Relaxed surfaces of Sr2SiS4 (P21/m)

Miller indices refer to the conventional cell with roughly a = 6.6 Å, b = 6.7 Å, c = 8.3 Å, beta = 108.2°. A slab's termination, or an adsorbate's site, needn't be the most stable one. Unless it was free, the lattice is the bulk crystal's, which may come from another functional.

A (10-1) slab (16 S, 4 Si and 8 Sr atoms), relaxed in r2SCAN:
28
Lattice="6.6586 0 0 0 8.8128 0 0 0 25.1816" pbc="T T F"
Sr 1.665 0.943 7.939
S 1.665 3.846 8.015
S 0.022 7.34 8.305
S 3.307 7.34 8.305
S 4.994 1.58 8.551
Sr 4.994 4.82 8.604
Si 4.994 8.325 9.098
Si 1.665 3.555 10.103
S 1.665 1.521 10.768
Sr 1.665 7.158 10.889
S 0.017 4.525 11.031
S 3.312 4.525 11.031
S 4.994 7.987 11.227
Sr 4.994 2.083 11.582
Sr 1.665 3.932 13.6
S 1.665 6.841 13.954
S 3.347 1.49 14.15
S 6.641 1.49 14.15
Sr 4.994 7.67 14.292
S 4.994 4.494 14.414
Si 4.994 2.459 15.079
Si 1.665 6.502 16.083
Sr 1.665 1.195 16.578
S 1.665 4.435 16.631
S 3.351 7.488 16.876
S 6.636 7.488 16.876
S 4.994 2.169 17.167
Sr 4.994 5.072 17.243

A (011) slab (24 S, 6 Si and 12 Sr atoms), relaxed in r2SCAN:
42
Lattice="6.6016 0 0 2.587 10.29 0 0 0 28.8089" pbc="T T F"
S 4.29 5.813 7.755
S 7.401 8.235 7.882
S 5.952 2.726 7.986
Sr 3.748 0.792 8.136
Sr 1.404 5.372 8.424
S 3.747 9.899 8.949
Si 4.727 4.168 8.952
Si 8.622 8.804 9.52
S 2.944 3.201 9.722
Sr 5.312 7.748 10.231
S 5.899 4.81 10.621
S 7.373 10.121 10.64
S 2.388 7.125 10.778
Sr 6.966 1.957 10.881
Sr 3.711 5.02 12.814
S 4.216 10.097 12.882
S 4.776 2.121 13.044
S 5.876 7.077 13.157
Sr 7.919 9.469 13.486
S 1.107 3.807 13.891
Si 4.623 8.463 14.16
Si 5.994 2.791 14.649
S 2.908 7.446 14.917
Sr 2.698 1.784 15.322
S 4.74 4.176 15.652
S 5.841 9.132 15.765
S 6.4 1.156 15.927
Sr 6.905 6.234 15.995
Sr 3.65 9.297 17.928
S 1.627 4.129 18.031
S 3.243 1.132 18.169
S 4.717 6.443 18.188
Sr 5.305 3.506 18.577
S 7.672 8.053 19.087
Si 1.994 2.449 19.289
S 6.869 1.354 19.86
Si 5.889 7.085 19.857
Sr 2.611 5.882 20.384
Sr 4.282 0.171 20.673
S 4.665 8.527 20.823
S 3.215 3.018 20.927
S 6.326 5.44 21.054

A (010) slab (16 S, 4 Si and 8 Sr atoms), relaxed in r2SCAN:
28
Lattice="6.6016 0 0 2.587 7.8453 0 0 0 28.6954" pbc="T T F"
S 7.085 2.305 7.835
Si 1.782 1.744 9.368
S 4.919 7.517 9.372
Sr 5.168 0.612 9.567
S 3.511 2.986 9.621
Sr 5.992 4.483 9.658
S 8.347 5.859 10.895
S 7.22 2.105 11.144
Sr 2.862 3.379 12.644
Si 7.166 6.296 12.617
S 4.181 0.524 12.715
S 5.45 5.028 12.674
Sr 3.864 7.508 12.653
S 8.437 5.79 14.231
S 0.751 2.055 14.465
Sr 5.325 0.337 16.042
S 3.738 2.817 16.021
S 5.008 7.322 15.98
Si 2.023 1.549 16.078
Sr 6.327 4.467 16.052
S 1.968 5.74 17.551
S 0.841 1.986 17.801
Sr 3.196 3.362 19.037
S 5.678 4.859 19.074
Sr 4.021 7.233 19.128
S 4.269 0.329 19.323
Si 7.406 6.101 19.328
S 2.104 5.54 20.86

A (11-2) slab (32 S, 8 Si and 16 Sr atoms), relaxed in r2SCAN with the first 22 atoms held:
56
Lattice="9.3764 0 0 1.9019 10.8805 0 0 0 28.8338" pbc="T T F"
Sr 3.85 3.072 12.334
Si 6.877 5.512 12.314
Sr 9.723 8.222 12.286
S 5.343 10.87 12.61
S 8.923 5.371 12.843
Sr 8.514 2.289 13.12
Si 7.389 10.73 13.14
Sr 4.543 8.02 13.168
S 5.672 5.443 14.066
S 5.789 1.604 14.29
S 7.675 9.03 14.373
S 1.927 7.006 14.544
S 1.943 10.46 14.461
S 2.045 3.167 14.768
Sr 3.173 0.59 15.666
Sr 8.578 6.32 15.714
Si 2.229 8.76 15.694
S 8.169 3.238 15.991
S 4.276 8.619 16.223
Sr 7.37 0.387 16.548
Si 0.84 3.097 16.52
Sr 3.866 5.537 16.5
S 1.696 0.442 7.73
S 1.872 3.998 7.779
S 4.057 7.63 8.194
Si 2.129 2.187 8.805
Sr 4.521 4.867 8.898
S 9.989 7.801 9.15
Sr 10.661 10.821 9.304
S 4.142 2.014 9.495
Si 2.648 7.574 9.731
Sr 5.472 9.935 9.71
Sr 9.486 4.976 9.905
S 0.868 2.215 10.623
S 6.547 3.837 11.044
S 2.932 9.24 11.048
S 2.803 5.858 11.051
S 6.647 7.263 11.136
S 8.608 10.824 11.4
S 10.387 8.665 17.434
S 1.069 1.346 17.697
S 4.913 2.751 17.783
S 1.169 4.773 17.79
S 6.686 10.25 17.785
S 6.848 6.394 18.21
Sr 7.607 3.634 18.929
Si 5.068 1.035 19.103
Sr 4.146 9.555 19.123
S 3.574 6.595 19.339
Sr 8.334 8.669 19.53
S 7.103 0.808 19.684
Sr 3.195 3.742 19.936
Si 5.587 6.422 20.029
S 3.659 0.979 20.639
S 5.845 4.611 21.054
S 6.02 8.167 21.103

A (001) slab (16 S, 4 Si and 8 Sr atoms), relaxed in r2SCAN:
28
Lattice="6.6016 0 0 0 6.6586 0 0 0 29.9819" pbc="T T F"
Sr 0.452 1.665 8.118
S 1.087 4.994 8.114
S 4.796 0.039 8.995
S 4.796 3.29 8.995
Si 5.99 4.994 9.383
S 1.675 1.665 10.646
Sr 2.743 4.994 10.585
Sr 5.306 1.665 11.482
S 6.436 4.994 11.487
Si 2.064 1.665 12.737
S 3.286 3.332 13.15
S 3.286 6.656 13.15
S 0.327 1.665 13.951
Sr 1.061 4.994 14.372
Sr 4.381 1.665 15.61
S 5.115 4.994 16.031
S 2.156 0.003 16.832
S 2.156 3.327 16.832
Si 3.379 4.994 17.245
S 5.608 1.665 18.495
Sr 0.136 4.994 18.5
S 3.767 4.994 19.336
Sr 2.699 1.665 19.397
Si 6.054 1.665 20.599
S 0.646 3.368 20.987
S 0.646 6.62 20.987
S 4.355 1.665 21.868
Sr 4.991 4.994 21.864

A (10-1) slab (24 S, 6 Si and 12 Sr atoms), relaxed in r2SCAN with the first 16 atoms held:
42
Lattice="6.6586 0 0 0 8.8128 0 0 0 31.0584" pbc="T T F"
Sr 4.994 2.078 11.605
Sr 1.665 3.937 13.577
S 1.665 6.875 13.874
S 3.34 1.511 14.195
S 6.648 1.511 14.195
Sr 4.994 7.68 14.328
S 4.994 4.529 14.499
Si 4.994 2.492 15.085
Si 1.665 6.53 15.973
S 1.665 4.493 16.559
Sr 1.665 1.342 16.731
S 0.011 7.511 16.863
S 3.318 7.511 16.863
S 4.994 2.147 17.185
Sr 4.994 5.085 17.482
Sr 1.665 6.944 19.454
Sr 1.665 0.948 7.943
S 1.665 3.847 8.017
S 0.018 7.345 8.295
S 3.311 7.345 8.295
S 4.994 1.585 8.564
Sr 4.994 4.818 8.605
Si 4.994 8.329 9.101
Si 1.665 3.551 10.104
S 1.665 1.519 10.776
Sr 1.665 7.151 10.855
S 0.014 4.521 11.028
S 3.315 4.521 11.028
S 4.994 7.983 11.23
S 1.665 1.039 19.829
S 3.343 4.501 20.03
S 6.644 4.501 20.03
Sr 4.994 1.871 20.203
S 4.994 7.503 20.282
Si 4.994 5.471 20.954
Si 1.665 0.693 21.957
Sr 1.665 4.204 22.454
S 1.665 7.437 22.494
S 3.348 1.677 22.764
S 6.64 1.677 22.764
S 4.994 5.175 23.041
Sr 4.994 8.074 23.115

A (011) slab (32 S, 8 Si and 16 Sr atoms), relaxed in r2SCAN with the first 18 atoms held:
56
Lattice="6.6016 0 0 2.587 10.29 0 0 0 33.8854" pbc="T T F"
S 1.111 3.738 13.824
Si 4.616 8.479 14.167
Si 6.001 2.775 14.642
S 2.904 7.515 14.985
Sr 2.713 1.847 15.429
S 4.761 4.202 15.599
S 5.855 9.192 15.731
S 6.407 1.189 15.987
Sr 6.942 6.281 16.032
S 1.623 4.083 17.898
Sr 3.675 9.281 17.853
S 4.761 6.37 18.154
S 3.268 1.07 18.286
Sr 5.316 3.425 18.457
S 7.712 8.047 18.9
Si 2.029 2.497 19.244
Si 6.001 7.083 19.718
S 6.919 1.534 20.062
S 4.264 5.821 7.773
S 7.375 8.235 7.892
S 5.933 2.734 8.002
Sr 3.723 0.802 8.141
Sr 1.381 5.376 8.442
Si 4.708 4.174 8.965
S 3.725 9.902 8.951
Si 8.599 8.811 9.524
S 2.929 3.21 9.749
Sr 5.286 7.764 10.258
S 5.883 4.818 10.632
S 7.349 10.134 10.635
S 2.358 7.139 10.8
Sr 6.955 1.961 10.911
Sr 3.701 4.98 12.783
S 4.187 10.08 12.862
S 4.755 2.076 13.076
S 5.851 7.065 13.183
Sr 7.902 9.442 13.454
Sr 2.714 6.12 20.432
S 4.766 8.497 20.702
S 3.274 3.195 20.81
S 6.43 5.482 21.024
Sr 4.328 0.292 21.103
Sr 1.074 3.311 22.974
S 8.259 8.423 23.085
S 2.146 0.454 23.253
S 3.267 5.428 23.251
Sr 5.33 7.798 23.628
S 5.1 2.062 24.136
Si 2.017 6.751 24.362
Si 3.321 1.098 24.92
S 6.892 5.66 24.934
Sr 2.633 10.185 25.443
Sr 4.306 4.47 25.745
S 2.097 2.538 25.883
S 3.241 7.327 25.994
S 6.352 9.741 26.112
